Relaxed structures: GaP0.1875Sb0.8125/In0.25Al0.75P on In0.269Ga0.731As(110)

Each layer is strained to the substrate's lattice, and an alloy is one quasirandom cell.

Bulk GaP0.1875Sb0.8125, strained in its (110) plane (16 Ga, 3 P and 13 Sb atoms), relaxed in r2SCAN+rVV10:
32
Lattice="8.1572 0 0 0 11.536 0 0 0 8.6599" pbc="T T T"
P 1.967 4.315 1.145
Sb 6.142 4.302 1.123
Ga 3.918 5.643 1.115
Sb 1.986 10.066 1.129
Sb 6.182 10.06 1.134
Ga 4.085 11.524 1.102
Ga 0.004 0.157 1.248
Ga 0.111 5.787 1.226
Ga 1.921 2.926 3.112
P 0.04 1.485 3.218
Sb 4.06 1.454 3.22
Ga 6.26 2.798 3.235
P 0.032 7.147 3.216
Sb 4.064 7.139 3.233
Ga 6.267 8.52 3.226
Ga 1.907 8.552 3.239
Ga 0.033 0.186 5.239
Ga 0.023 5.906 5.246
Ga 4.056 0.033 5.391
Sb 1.992 4.27 5.393
Sb 6.175 4.302 5.358
Ga 4.069 5.758 5.409
Sb 1.988 10.062 5.353
Sb 6.174 10.077 5.359
Sb 0.023 1.413 7.597
Sb 4.044 1.467 7.604
Ga 6.154 2.949 7.572
Sb 0.021 7.11 7.587
Sb 4.053 7.164 7.613
Ga 1.991 8.722 7.572
Ga 6.161 8.686 7.592
Ga 1.983 3.059 7.756

Bulk In0.25Al0.75P, strained in its (110) plane (12 Al, 4 In and 16 P atoms), relaxed in r2SCAN+rVV10:
32
Lattice="8.1572 0 0 0 11.536 0 0 0 7.7131" pbc="T T T"
P 2.041 4.437 0.876
P 6.116 4.413 0.862
Al 4.096 5.776 0.917
Al 8.14 5.779 0.92
P 2.145 10.085 0.863
Al 4.094 11.488 0.913
In 8.141 11.468 0.909
P 6.013 9.998 0.954
P 4.081 1.28 2.889
In 2.058 2.873 2.903
In 6.1 2.873 2.904
P 4.182 7.121 2.902
P 8.054 7.146 2.893
In 2.055 8.591 2.916
Al 6.1 8.605 2.913
P 8.156 1.367 2.982
P 6.119 10.09 4.838
P 6.108 4.431 4.923
P 2.048 4.455 4.908
Al 4.094 5.769 4.862
Al 8.14 5.782 4.864
P 2.034 10.178 4.928
Al 4.089 11.495 4.87
Al 8.145 11.509 4.878
P 4.091 1.488 6.748
P 8.15 1.576 6.66
Al 2.051 2.917 6.735
Al 6.109 2.902 6.736
P 4.076 7.25 6.732
P 0.003 7.273 6.748
Al 2.056 8.623 6.729
Al 6.101 8.611 6.733

A superlattice of the two layers (24 Al, 32 Ga, 8 In, 38 P and 26 Sb atoms), relaxed in r2SCAN:
128
Lattice="8.1572 0 0 0 11.536 0 0 0 32.746" pbc="T T T"
Ga 4.08 0.092 0.953
Ga 3.927 5.727 0.982
Ga 8.156 0.274 1.12
P 1.971 4.348 1.066
Sb 6.148 4.342 1.085
Ga 0.109 5.883 1.088
Sb 1.978 10.129 1.08
Sb 6.18 10.123 1.058
Sb 4.061 1.513 3.13
P 0.033 1.561 3.137
Ga 1.922 3.007 3.067
P 0.034 7.228 3.12
Sb 4.059 7.21 3.135
Ga 6.252 2.889 3.228
Ga 6.262 8.612 3.18
Ga 1.909 8.652 3.212
Ga 0.031 0.266 5.16
Ga 0.024 5.992 5.16
Ga 4.057 0.109 5.32
Sb 1.989 4.351 5.339
Sb 6.173 4.39 5.341
Ga 4.064 5.844 5.328
Sb 1.985 10.14 5.336
Sb 6.176 10.151 5.323
Sb 0.026 1.495 7.521
Sb 4.049 1.549 7.541
Sb 0.025 7.184 7.523
Sb 4.052 7.248 7.539
Ga 6.16 3.036 7.553
Ga 1.989 8.806 7.557
Ga 6.167 8.762 7.558
Ga 1.985 3.142 7.702
Ga 4.091 0.068 9.705
P 1.972 4.401 9.743
Ga 3.92 5.732 9.704
Ga 8.156 0.233 9.825
Sb 6.144 4.388 9.764
Ga 0.115 5.875 9.835
Sb 1.988 10.15 9.771
Sb 6.182 10.13 9.766
Ga 1.92 3.009 11.702
Sb 4.06 1.532 11.832
P 0.039 1.568 11.782
P 0.042 7.229 11.833
Sb 4.062 7.229 11.825
Ga 6.261 2.882 11.879
Ga 6.273 8.595 11.875
Ga 1.908 8.651 11.899
Ga 0.024 0.283 13.789
Ga 0.02 6.011 13.874
Ga 4.069 0.1 13.996
Sb 1.986 4.346 13.978
Sb 6.183 4.376 14.016
Ga 4.073 5.82 13.976
Sb 1.98 10.146 14.035
Sb 6.187 10.154 14.011
Sb 8.152 1.521 16.109
Sb 0 7.227 16.21
Sb 4.087 7.203 16.186
Sb 4.096 1.457 16.255
Ga 2.048 3.067 16.298
Ga 6.12 3.083 16.288
Ga 2.048 8.785 16.276
Ga 6.119 8.803 16.296
P 2.147 10.04 18.243
P 2.048 4.407 18.26
P 6.115 4.373 18.256
In 8.134 11.358 18.3
Al 4.102 5.68 18.364
Al 8.139 5.66 18.36
P 6.015 9.939 18.366
Al 4.104 11.368 18.378
P 4.079 1.215 20.295
In 2.057 2.788 20.252
In 6.102 2.782 20.258
P 4.181 7.052 20.307
P 8.057 7.074 20.283
In 2.055 8.502 20.262
Al 6.103 8.511 20.288
P 0.001 1.295 20.351
Al 8.14 5.699 22.247
P 6.12 10.014 22.202
Al 8.147 11.432 22.249
P 6.109 4.349 22.281
P 2.046 4.372 22.272
Al 4.093 5.685 22.252
P 2.034 10.096 22.28
Al 4.087 11.414 22.257
P 8.149 1.493 24.044
P 4.089 1.413 24.124
Al 2.048 2.838 24.108
Al 6.109 2.821 24.097
P 0.001 7.195 24.124
P 4.074 7.173 24.113
Al 2.052 8.546 24.088
Al 6.101 8.534 24.096
P 6.116 4.336 25.932
P 2.14 10.012 25.932
P 2.037 4.353 25.971
Al 4.093 5.694 26.005
Al 8.139 5.701 26.009
P 6.013 9.925 26.025
Al 4.091 11.41 25.993
In 8.139 11.4 26.025
P 4.08 1.203 27.965
In 2.056 2.791 28.012
In 6.094 2.799 27.974
P 4.181 7.041 27.987
P 8.05 7.07 27.983
In 2.054 8.506 27.975
Al 6.095 8.529 27.974
P 8.149 1.289 28.122
Al 8.138 5.682 29.946
P 6.11 10.009 29.894
Al 4.076 11.42 29.945
P 2.044 4.39 30.015
P 6.105 4.354 29.996
Al 4.089 5.694 29.953
P 2.039 10.098 29.982
Al 8.152 11.405 30.016
Al 6.124 2.753 31.741
Al 2.023 8.518 31.74
Al 6.128 8.483 31.738
P 0.017 1.483 31.817
P 4.052 1.48 31.761
P 0.02 7.178 31.806
P 4.049 7.181 31.811
Al 2.017 2.891 31.865
